Relaxed crystal structures

NbF5 (C2/c), relaxed in r2SCAN:
{"group": "C2/c", "cell": {"a": 5.05, "b": 14.424, "c": 5.568, "beta": 123.39}, "sites": [["Nb", "4e", 0, 0.1075, 0.25], ["F", "4a", 0, 0, 0], ["F", "8f", 0.005, 0.1917, 0.4986], ["F", "8f", 0.4379, 0.0907, 0.4675]]}

NbF5 (C2/m), relaxed in r2SCAN:
{"group": "C2/m", "cell": {"a": 5.011, "b": 14.859, "c": 5.925, "beta": 126.54}, "sites": [["Nb", "4g", 0, 0.1146, 0], ["F", "4i", -0.0014, 0, 0.2033], ["F", "8j", -0.0064, 0.1917, 0.2381], ["F", "8j", 0.4584, 0.0974, 0.2326]]}

Nb(BF4)F4 (Imm2), relaxed in r2SCAN:
{"group": "Imm2", "cell": {"a": 6.726, "b": 6.07, "c": 6.816}, "sites": [["Nb", "2a", 0, 0, 0], ["B", "2a", 0, 0, 0.418], ["F", "4c", 0.2696, 0, 0.0539], ["F", "4c", 0.1698, 0, 0.5221], ["F", "4d", 0, 0.2448, 0.8473], ["F", "4d", 0, 0.1837, 0.2739]]}

Nb(BF4)F4 (Fmm2), relaxed in r2SCAN:
{"group": "Fmm2", "cell": {"a": 7.744, "b": 6.319, "c": 11.844}, "sites": [["Nb", "4a", 0, 0, 0], ["B", "4a", 0, 0, 0.2399], ["F", "8d", 0.196, 0, -0.0847], ["F", "8d", 0.1446, 0, 0.1575], ["F", "8c", 0, 0.318, 0.7987], ["F", "8c", 0, 0.2837, 0.0374]]}

Nb(BF4)F4 (P2/c), relaxed in r2SCAN:
{"group": "P2/c", "cell": {"a": 4.923, "b": 13.383, "c": 4.928, "beta": 104.96}, "sites": [["Nb", "2e", 0, 0.1501, 0.25], ["B", "2e", 0, 0.3612, 0.25], ["F", "4g", 0.2358, 0.0664, 0.4973], ["F", "4g", 0.757, 0.1687, 0.4794], ["F", "4g", 0.1824, 0.282, 0.4412], ["F", "4g", 0.8451, 0.4085, 0.3906]]}

Nb(BF4)F4 (P-421m), relaxed in r2SCAN:
{"group": "P-42_1m", "cell": {"a": 4.988, "c": 11.951}, "sites": [["Nb", "2c", 0, 0.5, 0.1586], ["B", "2c", 0, 0.5, 0.3948], ["F", "4e", 0.2097, 0.7097, 0.0678], ["F", "4e", 0.7609, 0.2609, 0.8193], ["F", "4e", 0.1588, 0.6588, 0.3065], ["F", "4e", 0.6637, 0.1637, 0.552]]}

Nb(BF4)F4 (Cmcm), relaxed in r2SCAN:
{"group": "Cmcm", "cell": {"a": 5.882, "b": 14.012, "c": 6.738}, "sites": [["Nb", "4c", 0, 0.1035, 0.25], ["B", "4c", 0, 0.3055, 0.25], ["F", "8g", 0.2495, 0.027, 0.25], ["F", "8g", 0.1894, 0.2335, 0.25], ["F", "8f", 0, 0.1228, 0.5232], ["F", "8f", 0, 0.354, 0.4206]]}

Nb(BF4)F4 (Pmmn), relaxed in r2SCAN:
{"group": "Pmmn", "origin": 2, "cell": {"a": 6.016, "b": 6.504, "c": 6.936}, "sites": [["Nb", "2a", 0.25, 0.25, 0.2084], ["B", "2a", 0.25, 0.25, 0.6174], ["F", "4f", 0.4955, 0.25, 0.055], ["F", "4f", 0.435, 0.25, 0.4756], ["F", "4e", 0.25, 0.5288, 0.2605], ["F", "4e", 0.25, 0.4257, 0.7195]]}
